Relaxed point defects in Mg2Ga2SeS4 (P-3m1)

Each is one defect in a periodic cell, named by the atoms that it adds and removes. Nearby atoms may have rearranged, and its site needn't be the most stable one. Unless it was free, the lattice is the bulk crystal's, which may come from another functional.

Al in place of one Mg atom (AlGa14Mg13S28Se7, charge -1), relaxed in r2SCAN+rVV10:
63
Lattice="7.468 6.4675 0 -1.867 9.7012 0 0 0 15.3421" pbc="T T T"
Se -0.006 0.046 0.054
Al -0.009 2.113 1.617
Mg 3.712 8.576 1.645
Mg 5.631 11.768 1.645
Mg 1.822 5.318 1.66
Mg 5.605 5.318 1.665
Mg 0.018 8.548 1.667
Mg 1.868 11.843 1.652
S -0.003 4.077 2.766
S 5.674 7.551 2.854
S -0.092 10.765 2.854
S 3.704 10.753 2.918
S 5.622 13.926 2.931
S 3.739 4.301 2.957
S 1.884 7.475 2.958
Ga -0.001 4.921 5.108
Ga 5.673 7.709 5.101
Ga -0.142 10.88 5.1
Ga 3.64 10.911 5.125
Ga 3.808 4.431 5.175
Ga 1.955 7.539 5.181
Ga 5.623 14.007 5.151
S -0.021 2.293 6.03
S 5.702 5.55 5.99
S 0.034 8.655 5.995
S 3.775 8.771 6.012
S 1.715 11.917 6.006
S 5.093 12.116 6.328
S 2.335 5.631 6.364
S -0.012 4.294 9.227
S 3.741 4.289 9.25
S 5.575 7.53 9.236
S 3.71 10.748 9.245
S -0.004 10.767 9.245
S 1.842 7.546 9.258
S 5.601 14.013 9.251
Ga -0.022 2.137 10.187
Ga 1.854 5.375 10.183
Ga 5.592 5.384 10.202
Ga -0.02 8.623 10.227
Ga 3.712 8.609 10.212
Ga 1.856 11.845 10.207
Ga 5.579 11.844 10.176
S -0.017 2.118 12.377
S 1.859 5.353 12.376
S 5.601 5.361 12.395
S -0.017 8.594 12.416
S 3.712 8.587 12.398
S 1.857 11.825 12.394
S 5.584 11.808 12.367
Mg -0.013 4.283 13.692
Mg 3.729 4.28 13.707
Mg 1.86 7.502 13.727
Mg 5.571 7.504 13.704
Mg -0.002 10.744 13.703
Mg 3.716 10.745 13.703
Mg 5.588 13.953 13.698
Se 1.828 3.157 15.331
Se -0.021 6.449 15.298
Se 3.715 6.406 15.326
Se 5.619 9.622 15.322
Se 1.87 9.669 15.33
Se 3.737 12.903 15.308

P in place of one S atom (Ga14Mg14PS27Se7, charge -1), loosely relaxed in r2SCAN+rVV10:
63
Lattice="7.468 6.4675 0 -1.867 9.7012 0 0 0 15.3421" pbc="T T T"
Mg 1.862 5.381 1.637
Mg 5.602 5.398 1.637
Mg 0.002 8.632 1.634
Mg 3.749 8.618 1.635
Mg 1.863 11.848 1.637
Mg 5.615 11.852 1.638
Mg 0.003 2.155 1.676
S 0.005 4.325 2.94
S 3.737 4.305 2.917
S 1.872 7.544 2.904
S 5.592 7.535 2.94
S 0.017 10.77 2.939
S 3.742 10.779 2.917
S 5.602 14.013 2.916
Ga 3.739 4.311 5.115
Ga 1.873 7.54 5.1
Ga 3.74 10.783 5.115
Ga 5.606 14.005 5.115
Ga 0.018 4.206 5.158
Ga 5.7 7.598 5.157
Ga -0.097 10.823 5.155
S 1.878 11.855 6.048
S 1.89 5.412 6.065
S 5.594 5.368 6.052
S 0.01 8.592 6.054
S 3.709 8.633 6.051
S 5.592 11.872 6.057
P -0.001 2.163 6.254
S 0 4.329 9.247
S 3.728 4.31 9.245
S 1.869 7.545 9.239
S 3.741 10.778 9.239
S 5.603 14.014 9.246
S 5.582 7.535 9.251
S 0.02 10.771 9.253
Ga -0.004 2.157 10.18
Ga 1.86 5.397 10.216
Ga 5.591 5.386 10.217
Ga 0.001 8.621 10.218
Ga 3.725 8.627 10.216
Ga 1.873 11.857 10.216
Ga 5.595 11.865 10.217
S 0 2.159 12.37
S 1.869 5.392 12.399
S 5.599 5.39 12.399
S -0.001 8.625 12.4
S 3.734 8.628 12.4
S 1.869 11.86 12.399
S 5.601 11.861 12.4
Mg 0.001 4.308 13.72
Mg 3.734 4.311 13.732
Mg 1.868 7.547 13.727
Mg 5.606 7.55 13.721
Mg -0.004 10.785 13.721
Mg 3.737 10.783 13.731
Mg 5.6 14.015 13.731
Se 0.002 0.005 15.326
Se 1.865 3.231 15.327
Se 0.002 6.468 15.324
Se 3.736 6.467 15.324
Se 1.87 9.702 15.322
Se 5.608 9.7 15.326
Se 3.736 12.935 15.33

Li in place of one Mg atom (Ga14LiMg13S28Se7, charge +1), relaxed in r2SCAN+rVV10:
63
Lattice="7.468 6.4675 0 -1.867 9.7012 0 0 0 15.3421" pbc="T T T"
Se 0.002 0.039 0.001
Se 1.751 9.763 0.048
Se 3.777 6.503 0.099
Li 0.017 2.407 1.274
Mg 3.64 8.718 1.424
Mg 1.952 12 1.427
Mg 5.693 5.336 1.554
Mg 1.84 5.399 1.637
Mg -0.09 8.539 1.562
Mg 5.624 11.759 1.611
S 3.766 4.353 2.94
S 1.88 7.607 2.928
S 3.64 10.748 2.897
S 5.588 13.859 2.945
S 0.022 4.266 2.963
S 1.064 0.942 3.161
S 6.41 7.41 3.174
Ga 0.003 4.299 5.129
Ga 3.712 4.283 5.127
Ga 1.885 7.495 5.108
Ga 3.76 10.719 5.08
Ga 5.596 13.925 5.131
Ga 5.751 7.493 5.376
Ga -0.13 10.729 5.359
S 3.788 8.563 6.035
S 1.836 11.781 6.017
S 5.604 5.3 6.149
S 1.869 5.376 6.11
S -0.005 8.529 6.129
S 5.574 11.792 6.108
S 0.009 2.213 6.356
S 0.014 4.337 9.247
S 3.737 4.324 9.246
S 1.878 7.562 9.246
S 3.739 10.788 9.247
S 5.602 14.032 9.248
S 5.593 7.562 9.26
S 0.004 10.783 9.255
Ga -0.002 2.18 10.202
Ga 1.873 5.414 10.22
Ga 5.596 5.403 10.217
Ga 0 8.628 10.217
Ga 3.722 8.644 10.234
Ga 1.87 11.871 10.21
Ga 5.606 11.875 10.205
S -0.02 2.189 12.389
S 1.876 5.419 12.408
S 5.607 5.421 12.404
S 3.725 8.637 12.425
S 0.022 8.67 12.403
S 1.865 11.878 12.395
S 5.61 11.904 12.386
Mg -0.006 4.335 13.679
Mg 3.749 4.336 13.688
Mg 1.86 7.56 13.719
Mg 5.607 7.561 13.714
Mg -0.033 10.839 13.686
Mg 3.744 10.81 13.664
Mg 5.636 14.072 13.687
Se 1.92 3.297 15.305
Se 0.011 6.452 15.329
Se 5.547 9.721 15.298
Se 3.8 12.958 15.291

Sn in place of one Ga atom (Ga13Mg14S28Se7Sn, charge -1), loosely relaxed in r2SCAN+rVV10:
63
Lattice="7.468 6.4674 0 -1.867 9.7012 0 0 0 15.3434" pbc="T T T"
Se -0.004 0.02 0.031
Se 1.873 3.251 0.043
Se 0.006 6.486 0.036
Se 3.737 6.494 0.029
Se 1.86 9.719 0.032
Se 5.595 9.72 0.037
Se 3.736 12.956 0.029
Mg 0.002 2.171 1.64
Mg 1.872 5.41 1.629
Mg 5.601 5.414 1.629
Mg 0.005 8.641 1.63
Mg 3.733 8.638 1.632
Mg 1.866 11.87 1.632
Mg 5.61 11.87 1.628
S 5.602 14.025 2.946
S 0.006 4.325 2.971
S 3.74 4.328 2.952
S 1.869 7.56 2.964
S 5.603 7.563 2.977
S 0.001 10.79 2.976
S 3.738 10.797 2.951
Ga 3.736 4.318 5.133
Ga 1.871 7.547 5.148
Ga 3.744 10.787 5.132
Ga 5.608 14.016 5.126
Ga 0.011 4.32 5.156
Ga 5.596 7.554 5.163
Ga 0.016 10.775 5.162
S 0.003 2.163 6.127
S 1.876 5.398 6.119
S 5.602 5.385 6.096
S -0.005 8.615 6.109
S 3.721 8.647 6.112
S 1.881 11.872 6.099
S 5.6 11.87 6.104
S 5.05 7.284 9.062
S 0.59 10.467 9.058
S 0.008 4.557 9.196
S 3.682 4.152 9.313
S 1.8 7.449 9.304
S 3.91 10.761 9.312
S 5.545 14.09 9.323
Sn 0.011 1.924 9.89
Ga 5.453 5.362 10.221
Ga 0.025 8.58 10.229
Ga 3.623 8.586 10.226
Ga 1.872 5.341 10.255
Ga 2.005 11.734 10.259
Ga 5.67 11.921 10.266
S -0.013 2.217 12.42
S 5.585 5.421 12.417
S 3.712 8.65 12.423
S -0.015 8.658 12.428
S 1.877 11.864 12.445
S 1.877 5.406 12.45
S 5.61 11.901 12.459
Mg 0.004 4.321 13.728
Mg 3.742 4.335 13.731
Mg 1.858 7.575 13.723
Mg 5.621 7.592 13.693
Mg -0.042 10.827 13.702
Mg 3.733 10.797 13.731
Mg 5.596 14.048 13.725

Sn in place of one Ga atom (Ga13Mg14S28Se7Sn, atomic moments summing to 0.7 μB), relaxed in r2SCAN+rVV10:
63
Lattice="7.468 6.4674 0 -1.867 9.7012 0 0 0 15.3434" pbc="T T T"
Se 1.87 3.237 0.01
Se 0.003 6.476 0.015
Se 3.732 6.472 0.01
Se 7.465 6.471 0.008
Se 1.868 9.703 0.012
Se 5.6 9.706 0.009
Se 3.735 12.938 0.006
Mg 0.003 2.156 1.629
Mg 1.867 5.39 1.633
Mg 5.602 5.389 1.626
Mg 0.003 8.628 1.633
Mg 3.738 8.62 1.633
Mg 1.871 11.858 1.628
Mg 5.603 11.859 1.628
S 0.001 4.309 2.947
S 3.737 4.312 2.937
S 1.868 7.545 2.944
S 5.607 7.543 2.948
S 0.003 10.78 2.949
S 3.737 10.779 2.937
S 5.603 14.012 2.937
Ga 0.006 4.313 5.132
Ga 3.735 4.31 5.119
Ga 1.872 7.545 5.127
Ga 5.598 7.54 5.132
Ga 0.016 10.773 5.133
Ga 3.741 10.776 5.12
Ga 5.606 14.005 5.119
S 0 2.154 6.1
S 1.871 5.393 6.094
S 5.6 5.379 6.085
S -0.003 8.616 6.09
S 3.73 8.63 6.097
S 1.877 11.861 6.091
S 5.596 11.857 6.093
S 5.284 7.383 9.136
S 0.327 10.611 9.128
S 0.011 4.556 9.177
S 3.695 4.234 9.257
S 1.846 7.524 9.254
S 3.825 10.776 9.254
S 5.569 14.063 9.276
Sn 0 2.089 10.046
Ga 5.507 5.343 10.227
Ga 1.891 5.409 10.236
Ga 0.018 8.582 10.228
Ga 3.663 8.625 10.228
Ga 1.964 11.806 10.235
Ga 5.611 11.92 10.238
S 1.873 5.397 12.419
S 5.595 5.403 12.411
S -0.009 8.634 12.412
S 3.726 8.638 12.412
S 1.865 11.858 12.417
S 5.607 11.87 12.422
S -0.005 2.18 12.462
Mg 3.739 4.318 13.729
Mg 5.583 7.549 13.743
Mg 1.864 7.556 13.727
Mg 0.007 10.779 13.747
Mg 3.73 10.788 13.729
Mg 5.598 14.019 13.728
Mg 0.003 4.343 13.753

In in place of one Mg atom (Ga14InMg13S28Se7, charge +1), loosely relaxed in r2SCAN+rVV10:
63
Lattice="7.468 6.4674 0 -1.867 9.7012 0 0 0 15.3434" pbc="T T T"
Se 1.87 3.24 0.019
Se -0.005 6.462 -0.001
Se -1.867 9.696 0.014
Se 5.596 9.71 0.015
In 0 2.155 1.634
Mg 1.891 5.421 1.622
Mg 5.578 5.351 1.62
Mg 0.016 8.589 1.618
Mg 3.702 8.631 1.619
Mg 1.907 11.851 1.622
Mg 5.584 11.893 1.622
S 3.717 4.295 2.946
S 3.756 10.775 2.947
S 5.6 14.032 2.943
S 0.002 4.355 2.963
S 1.873 7.549 2.957
S 5.563 7.517 2.966
S 0.04 10.753 2.965
Ga 3.731 4.312 5.134
Ga 1.871 7.541 5.146
Ga 3.744 10.777 5.135
Ga 5.604 14.014 5.131
Ga 0.003 4.317 5.169
Ga 5.598 7.54 5.172
Ga 0.01 10.776 5.17
S -0.003 2.16 6.094
S 1.866 5.39 6.113
S 5.595 5.382 6.101
S 0 8.622 6.104
S 3.732 8.628 6.109
S 1.873 11.859 6.1
S 5.597 11.864 6.106
S 0.008 4.308 9.25
S 3.734 4.317 9.248
S 1.87 7.547 9.25
S 3.734 10.775 9.238
S 5.607 14.007 9.247
S 5.6 7.554 9.252
S -0.005 10.779 9.259
Ga -0.007 2.161 10.225
Ga 1.864 5.397 10.212
Ga 5.601 5.395 10.197
Ga -0.002 8.622 10.215
Ga 3.729 8.629 10.214
Ga 1.865 11.859 10.196
Ga 5.596 11.854 10.195
S -0.001 2.161 12.416
S 1.874 5.397 12.403
S 5.631 5.399 12.388
S -0.003 8.618 12.404
S 3.723 8.631 12.404
S 5.587 11.831 12.386
S 1.844 11.885 12.387
Mg 0.003 4.329 13.683
Mg 3.77 4.348 13.667
Mg 1.865 7.547 13.71
Mg 5.587 7.548 13.684
Mg 0.007 10.773 13.685
Mg 3.684 10.797 13.665
Mg 5.608 13.966 13.667
Se 3.744 6.469 15.341
Se 1.863 9.706 15.339
Se 3.731 12.931 15.321

In in place of one Mg atom (Ga14InMg13S28Se7, charge -1), loosely relaxed in r2SCAN+rVV10:
63
Lattice="7.468 6.4674 0 -1.867 9.7012 0 0 0 15.3434" pbc="T T T"
Se -1.861 9.678 -0.001
Mg 1.911 11.837 1.65
In 0.011 2.13 1.66
Mg 1.857 5.337 1.682
Mg 5.599 5.309 1.665
Mg 0.028 8.534 1.666
Mg 3.706 8.597 1.651
Mg 5.658 11.807 1.668
S 0.018 4.222 2.91
S 5.561 7.489 2.942
S 0.051 10.694 2.944
S 3.751 10.761 2.925
S 5.623 13.964 2.95
S 3.747 4.272 2.966
S 1.893 7.488 2.971
Ga 3.644 10.902 5.129
Ga 3.843 4.404 5.182
Ga 1.978 7.543 5.19
Ga 5.648 7.676 5.17
Ga -0.111 10.831 5.17
Ga 5.627 14.014 5.171
Ga 0.017 4.882 5.285
S 0.047 8.604 6.047
S 1.736 11.906 6.049
S -0.013 2.238 6.065
S 5.715 5.518 6.053
S 3.769 8.779 6.059
S 5.105 12.104 6.32
S 2.387 5.63 6.359
S 0.015 4.3 9.208
S 3.767 4.288 9.236
S 1.871 7.543 9.243
S 5.599 7.536 9.23
S 0.009 10.765 9.244
S 3.734 10.753 9.229
S 5.629 14.006 9.235
Ga -0.001 2.15 10.185
Ga 1.883 5.373 10.173
Ga 5.621 5.38 10.179
Ga 0.007 8.613 10.216
Ga 3.734 8.615 10.201
Ga 1.877 11.841 10.189
Ga 5.603 11.843 10.165
S 0.004 2.131 12.38
S 1.886 5.365 12.365
S 5.635 5.371 12.374
S 0.009 8.598 12.404
S 3.726 8.595 12.388
S 1.867 11.843 12.376
S 5.602 11.813 12.357
Mg 0.014 4.294 13.687
Mg 3.776 4.31 13.685
Mg 1.879 7.509 13.724
Mg 5.589 7.518 13.7
Mg 0.015 10.754 13.698
Mg 3.708 10.763 13.683
Mg 5.615 13.942 13.682
Se 1.915 3.215 15.291
Se 0.008 6.439 15.305
Se 3.746 6.434 15.333
Se 1.863 9.675 15.333
Se 5.574 9.683 15.282
Se 3.757 12.907 15.309

Rh in place of one Mg atom (Ga14Mg13RhS28Se7, charge +1), loosely relaxed in r2SCAN+rVV10:
63
Lattice="7.468 6.4674 0 -1.867 9.7012 0 0 0 15.3434" pbc="T T T"
Se 1.913 9.722 0.003
Se 0 0.133 0.127
Se 1.743 3.171 0.122
Se 5.708 9.623 0.121
Mg 1.854 5.397 1.626
Mg 5.615 5.38 1.641
Mg 0.013 8.625 1.628
Mg 3.729 8.606 1.635
Mg 5.582 11.848 1.636
Mg 1.874 11.882 1.635
Rh 0.003 2.154 1.658
S -0.007 4.22 2.88
S 3.739 4.342 2.931
S 1.863 7.539 2.936
S 5.687 7.585 2.883
S -0.077 10.832 2.872
S 3.705 10.77 2.933
S 5.623 13.992 2.931
Ga -0.003 4.293 5.096
Ga 3.736 4.318 5.12
Ga 1.87 7.545 5.128
Ga 5.631 7.553 5.101
Ga -0.026 10.791 5.092
Ga 3.734 10.779 5.121
Ga 5.607 14.009 5.119
S -0.004 2.165 6.089
S 1.848 5.387 6.069
S 5.603 5.395 6.07
S 0.002 8.638 6.066
S 3.746 8.616 6.068
S 1.851 11.859 6.06
S 5.601 11.855 6.074
S 0.008 4.308 9.259
S 3.737 4.321 9.265
S 1.867 7.544 9.284
S 5.598 7.552 9.263
S 0 10.783 9.264
S 3.727 10.775 9.255
S 5.616 14.004 9.262
Ga -0.005 2.159 10.232
Ga 1.859 5.387 10.238
Ga 5.612 5.396 10.205
Ga -0.003 8.634 10.235
Ga 3.733 8.627 10.236
Ga 5.596 11.846 10.205
Ga 1.86 11.864 10.212
S 0 2.158 12.42
S 1.872 5.389 12.433
S 5.666 5.413 12.4
S -0.002 8.622 12.431
S 3.733 8.63 12.431
S 5.59 11.796 12.4
S 1.82 11.898 12.408
Mg 3.803 4.365 13.648
Mg 5.618 13.932 13.648
Mg 0.004 4.313 13.715
Mg 1.868 7.548 13.739
Mg 5.595 7.549 13.716
Mg -0.003 10.774 13.718
Mg 3.663 10.81 13.653
Se 3.719 6.425 15.336
Se -0.032 6.496 15.336
Se 3.741 12.949 15.307

Rh in place of one Mg atom (Ga14Mg13RhS28Se7, charge +3), relaxed in r2SCAN+rVV10:
63
Lattice="7.468 6.4674 0 -1.867 9.7012 0 0 0 15.3434" pbc="T T T"
Se 0.001 6.461 0.008
Se 3.776 6.482 0.006
Se 1.895 9.685 0.001
Se 0.021 0.173 0.114
Se 1.729 3.146 0.117
Se 5.699 9.662 0.131
Rh -0.08 2.23 1.662
Mg 1.827 5.445 1.727
Mg 5.585 5.421 1.721
Mg -0.048 8.687 1.74
Mg 1.811 11.934 1.743
Mg 3.67 8.656 1.758
Mg 5.506 11.898 1.759
S -0.056 4.257 2.911
S 5.655 7.637 2.917
S -0.152 10.905 2.917
S 3.7 4.402 2.972
S 1.798 7.585 2.982
S 3.636 10.811 2.985
S 5.574 14.04 2.973
Ga -0.041 4.312 5.155
Ga 3.692 4.348 5.179
Ga 1.83 7.571 5.19
Ga 5.595 7.584 5.157
Ga -0.059 10.836 5.15
Ga 3.698 10.806 5.191
Ga 5.572 14.046 5.18
S -0.047 2.193 6.128
S 1.805 5.412 6.103
S 5.562 5.428 6.097
S 3.71 8.641 6.103
S -0.034 8.68 6.096
S 1.817 11.891 6.101
S 5.571 11.885 6.102
S 0.047 4.285 9.233
S 3.778 4.294 9.235
S 5.636 7.523 9.23
S 0.04 10.741 9.232
S 3.763 10.752 9.222
S 5.652 13.971 9.235
S 1.903 7.52 9.254
Ga 0.037 2.128 10.163
Ga 1.904 5.364 10.179
Ga 5.652 5.368 10.155
Ga 0.028 8.597 10.195
Ga 3.771 8.605 10.172
Ga 1.892 11.836 10.158
Ga 5.63 11.816 10.158
S 0.066 2.108 12.366
S 1.944 5.344 12.397
S 5.735 5.363 12.367
S 0.045 8.554 12.409
S 3.8 8.582 12.386
S 5.643 11.735 12.373
S 1.865 11.85 12.371
Mg 0.076 4.255 13.585
Mg 3.87 4.327 13.554
Mg 1.938 7.499 13.626
Mg 5.675 7.508 13.594
Mg 0.043 10.714 13.616
Mg 3.698 10.757 13.552
Mg 5.653 13.858 13.587
Se 3.704 12.908 15.313

Rh in place of one Mg atom (Ga14Mg13RhS28Se7, charge -1), loosely relaxed in r2SCAN+rVV10:
63
Lattice="7.468 6.4674 0 -1.867 9.7012 0 0 0 15.3434" pbc="T T T"
Se 1.784 3.135 0.041
Se 5.673 9.595 0.036
Rh 0.001 2.09 1.531
Mg 5.63 5.329 1.643
Mg 0.008 8.563 1.646
Mg 1.807 5.313 1.688
Mg 3.733 8.576 1.652
Mg 5.656 11.758 1.683
Mg 1.862 11.858 1.656
S 0.003 4.046 2.834
S 5.713 7.561 2.815
S -0.115 10.791 2.812
S 3.758 4.328 2.948
S 1.884 7.497 2.942
S 3.698 10.764 2.92
S 5.625 13.932 2.925
Ga -0.003 4.834 5.062
Ga 5.693 7.726 5.055
Ga -0.14 10.913 5.056
Ga 3.659 10.919 5.128
Ga 5.614 14.041 5.142
Ga 3.791 4.445 5.165
Ga 1.958 7.577 5.165
S 5.682 5.565 5.987
S 0.033 8.689 5.985
S 3.786 8.769 6.017
S 1.738 11.929 6.007
S -0.017 2.303 6.05
S 2.238 5.618 6.31
S 5.179 12.104 6.296
S 0.006 4.285 9.224
S 3.739 4.273 9.227
S 5.582 7.523 9.232
S 3.719 10.744 9.245
S -0.004 10.756 9.245
S 5.622 13.984 9.244
S 1.869 7.526 9.265
Ga -0.02 2.129 10.196
Ga 1.869 5.357 10.196
Ga 5.602 5.362 10.171
Ga -0.001 8.605 10.222
Ga 3.729 8.606 10.227
Ga 1.856 11.836 10.204
Ga 5.594 11.82 10.182
S -0.009 2.112 12.385
S 1.877 5.342 12.392
S 5.636 5.353 12.361
S 0.008 8.577 12.408
S 3.738 8.582 12.418
S 1.834 11.833 12.397
S 5.592 11.791 12.378
Mg 0.002 4.274 13.704
Mg 3.785 4.297 13.675
Mg 1.872 7.494 13.744
Mg 5.595 7.478 13.724
Mg -0.009 10.72 13.721
Mg 3.694 10.756 13.683
Mg 5.608 13.938 13.696
Se -0.007 6.427 15.31
Se 3.716 6.376 15.32
Se 1.901 9.662 15.33
Se 3.731 12.879 15.296
Se 5.599 16.114 15.328

Rh in place of one Mg atom (Ga14Mg13RhS28Se7, atomic moments summing to 0.8 μB), loosely relaxed in r2SCAN+rVV10:
63
Lattice="7.468 6.4674 0 -1.867 9.7012 0 0 0 15.3434" pbc="T T T"
Se -0.021 6.466 0.001
Se 7.46 6.486 0.015
Se 1.877 9.705 0.005
Se 5.629 9.666 0.027
Se 1.743 3.16 0.109
Rh -0.013 2.141 1.622
Mg 1.834 5.367 1.648
Mg 5.62 5.385 1.618
Mg -0.007 8.626 1.626
Mg 3.742 8.616 1.612
Mg 5.595 11.827 1.635
Mg 1.834 11.857 1.657
S 5.697 7.593 2.848
S -0.02 4.234 2.917
S 3.745 4.336 2.939
S 1.877 7.537 2.927
S -0.084 10.8 2.902
S 3.707 10.771 2.933
S 5.609 13.988 2.927
Ga 0.017 4.35 5.103
Ga 3.775 4.329 5.128
Ga 1.889 7.56 5.119
Ga 5.674 7.61 5.063
Ga 0.004 10.81 5.096
Ga 3.747 10.823 5.12
Ga 5.608 14.029 5.115
S 3.766 8.649 6.042
S 0.022 2.192 6.105
S 1.911 5.413 6.084
S 5.624 5.454 6.062
S 0.006 8.631 6.074
S 1.881 11.879 6.1
S 5.597 11.885 6.102
S 3.73 4.307 9.246
S 5.611 7.542 9.243
S 5.606 14.011 9.242
S -0.003 4.308 9.255
S 1.867 7.526 9.272
S 0 10.769 9.25
S 3.718 10.772 9.276
Ga -0.004 2.151 10.23
Ga 1.857 5.372 10.24
Ga 5.598 5.389 10.202
Ga -0.003 8.615 10.228
Ga 3.737 8.609 10.232
Ga 1.844 11.862 10.233
Ga 5.591 11.858 10.218
S -0.004 2.155 12.413
S 1.863 5.38 12.432
S 5.638 5.404 12.392
S 0 8.613 12.414
S 3.731 8.62 12.419
S 5.589 11.842 12.407
S 1.844 11.863 12.427
Mg -0.015 4.306 13.735
Mg 3.786 4.342 13.674
Mg 1.86 7.544 13.747
Mg 5.596 7.542 13.735
Mg -0.018 10.76 13.736
Mg 3.708 10.783 13.717
Mg 5.606 13.983 13.715
Se 3.706 6.421 15.335
Se 3.704 12.936 15.335

Rh in place of one Mg atom (Ga14Mg13RhS28Se7, charge +2, atomic moments summing to 0.7 μB), loosely relaxed in r2SCAN+rVV10:
63
Lattice="7.468 6.4674 0 -1.867 9.7012 0 0 0 15.3434" pbc="T T T"
Se -0.014 6.478 0.005
Se 3.747 6.452 0.004
Se 1.906 9.698 0.005
Se 0.012 0.145 0.123
Se 1.747 3.163 0.125
Se 5.711 9.64 0.133
Rh -0.032 2.189 1.662
Mg 1.848 5.419 1.684
Mg 5.608 5.395 1.683
Mg 3.707 8.634 1.705
Mg -0.015 8.652 1.692
Mg 1.849 11.903 1.694
Mg 5.55 11.873 1.707
S -0.024 4.233 2.898
S 5.679 7.608 2.9
S -0.108 10.865 2.899
S 3.729 4.368 2.955
S 1.839 7.561 2.966
S 3.679 10.789 2.97
S 5.603 14.013 2.964
Ga 0 4.294 5.129
Ga 5.629 7.566 5.129
Ga -0.036 10.801 5.125
Ga 3.729 4.325 5.154
Ga 1.867 7.547 5.168
Ga 3.718 10.792 5.168
Ga 5.599 14.024 5.162
S -0.012 2.174 6.115
S 1.844 5.39 6.097
S 5.591 5.412 6.088
S 0 8.649 6.087
S 3.743 8.624 6.086
S 1.834 11.87 6.089
S 5.602 11.86 6.082
S 0.026 4.304 9.246
S 5.608 7.545 9.25
S 3.739 10.765 9.239
S 5.633 13.988 9.247
S 3.757 4.312 9.251
S 1.879 7.533 9.273
S 0.012 10.761 9.255
Ga 0.009 2.152 10.198
Ga 1.882 5.377 10.213
Ga 5.633 5.386 10.175
Ga 0.007 8.615 10.223
Ga 3.742 8.622 10.211
Ga 5.607 11.832 10.18
Ga 1.868 11.853 10.183
S 0.031 2.136 12.394
S 1.906 5.368 12.419
S 5.697 5.389 12.38
S 0.019 8.592 12.428
S 3.765 8.606 12.415
S 5.614 11.767 12.387
S 1.837 11.879 12.389
Mg 3.837 4.35 13.604
Mg 3.674 10.787 13.599
Mg 5.632 13.896 13.619
Mg 0.041 4.284 13.652
Mg 1.902 7.522 13.682
Mg 5.64 7.529 13.656
Mg 0.017 10.749 13.673
Se 3.726 12.924 15.315

Ru in place of one Ga atom (Ga13Mg14RuS28Se7, charge -1, atomic moments summing to 1.6 μB), loosely relaxed in r2SCAN+rVV10:
63
Lattice="7.468 6.4674 0 -1.867 9.7012 0 0 0 15.3434" pbc="T T T"
Se 0.002 6.472 0.021
Se 3.736 6.471 0.019
Se 1.87 9.705 0.016
Se 3.734 12.938 0.021
Mg 0.003 2.156 1.607
Mg 1.868 5.391 1.607
Mg 5.604 5.395 1.607
Mg 0.006 8.627 1.605
Mg 3.738 8.621 1.608
Mg 1.867 11.854 1.609
Mg 5.608 11.855 1.607
S 0.003 4.306 2.943
S 3.737 4.309 2.938
S 1.87 7.546 2.945
S 5.608 7.547 2.945
S 0 10.781 2.945
S 3.74 10.776 2.939
S 5.605 14.014 2.936
Ga 0.008 4.31 5.129
Ga 3.731 4.31 5.122
Ga 1.873 7.54 5.129
Ga 5.606 7.543 5.132
Ga 0.006 10.775 5.131
Ga 3.747 10.772 5.124
Ga 5.61 14.012 5.121
S -0.001 2.159 6.104
S 1.866 5.388 6.105
S 5.599 5.382 6.087
S 0.004 8.622 6.096
S 3.735 8.624 6.102
S 1.873 11.854 6.089
S 5.604 11.859 6.095
S 3.705 4.271 9.29
S 0 4.402 9.3
S 1.859 7.531 9.268
S 5.518 7.483 9.286
S 0.068 10.718 9.303
S 3.778 10.774 9.268
S 5.583 14.033 9.288
Ru -0.009 2.174 10.045
Ga 1.851 5.384 10.227
Ga 5.561 5.393 10.219
Ga 0.003 8.616 10.216
Ga 3.728 8.601 10.206
Ga 1.875 11.802 10.218
Ga 5.614 11.873 10.226
S -0.003 2.172 12.317
S 1.881 5.411 12.431
S 5.592 5.379 12.424
S 0 8.609 12.421
S 3.715 8.639 12.414
S 1.88 11.863 12.422
S 5.589 11.877 12.43
Mg 0.001 4.317 13.668
Mg 3.734 4.316 13.71
Mg 1.869 7.556 13.712
Mg 5.599 7.557 13.655
Mg -0.007 10.786 13.658
Mg 3.732 10.784 13.705
Mg 5.599 14.019 13.709
Se 0.001 0.016 15.331
Se 1.859 3.23 15.336
Se 5.612 9.698 15.333

Ru in place of one Ga atom (Ga13Mg14RuS28Se7, charge +1), relaxed in r2SCAN+rVV10:
63
Lattice="7.468 6.4674 0 -1.867 9.7012 0 0 0 15.3434" pbc="T T T"
Se 3.707 6.45 0.015
Se 0.001 6.511 0.018
Se 1.908 9.695 0.01
Mg 0.004 2.159 1.62
Mg 5.591 5.382 1.633
Mg 1.885 11.856 1.63
Mg 5.6 11.878 1.631
Mg 1.853 5.399 1.654
Mg 0.019 8.639 1.65
Mg 3.74 8.609 1.652
S -0.009 4.309 2.918
S 3.725 4.306 2.926
S 5.614 7.541 2.918
S 0.006 10.793 2.918
S 3.75 10.775 2.925
S 5.606 14.03 2.925
S 1.87 7.548 2.954
Ga 0.004 4.303 5.11
Ga 3.74 4.307 5.117
Ga 1.869 7.548 5.141
Ga 5.608 7.543 5.11
Ga 0.01 10.778 5.11
Ga 3.751 10.777 5.116
Ga 5.606 14.02 5.115
S 0.002 2.154 6.08
S 1.863 5.383 6.083
S 5.598 5.394 6.082
S -0.006 8.635 6.093
S 3.745 8.625 6.089
S 1.871 11.852 6.081
S 5.609 11.864 6.079
S 3.75 4.322 9.229
S 1.865 7.539 9.234
S 3.746 10.781 9.244
S 5.616 14.009 9.239
S 0.034 4.291 9.281
S 5.64 7.548 9.268
S -0.033 10.807 9.283
Ru -0.006 2.172 10.146
Ga 1.904 5.397 10.223
Ga 5.614 5.378 10.207
Ga 0.002 8.606 10.211
Ga 3.729 8.624 10.204
Ga 1.888 11.877 10.202
Ga 5.606 11.861 10.208
S 0.001 2.162 12.265
S 1.872 5.388 12.41
S 5.615 5.403 12.396
S 0.001 8.635 12.399
S 3.752 8.629 12.394
S 1.864 11.865 12.391
S 5.617 11.854 12.398
Mg 3.748 4.312 13.708
Mg 1.875 7.554 13.705
Mg 3.739 10.792 13.7
Mg 5.601 14.013 13.708
Mg 0.006 4.424 13.79
Mg 5.511 7.497 13.787
Mg 0.096 10.73 13.781
Se 0.004 0.026 15.282
Se 1.853 3.224 15.282
Se 5.623 9.696 15.282
Se 3.738 12.941 15.337
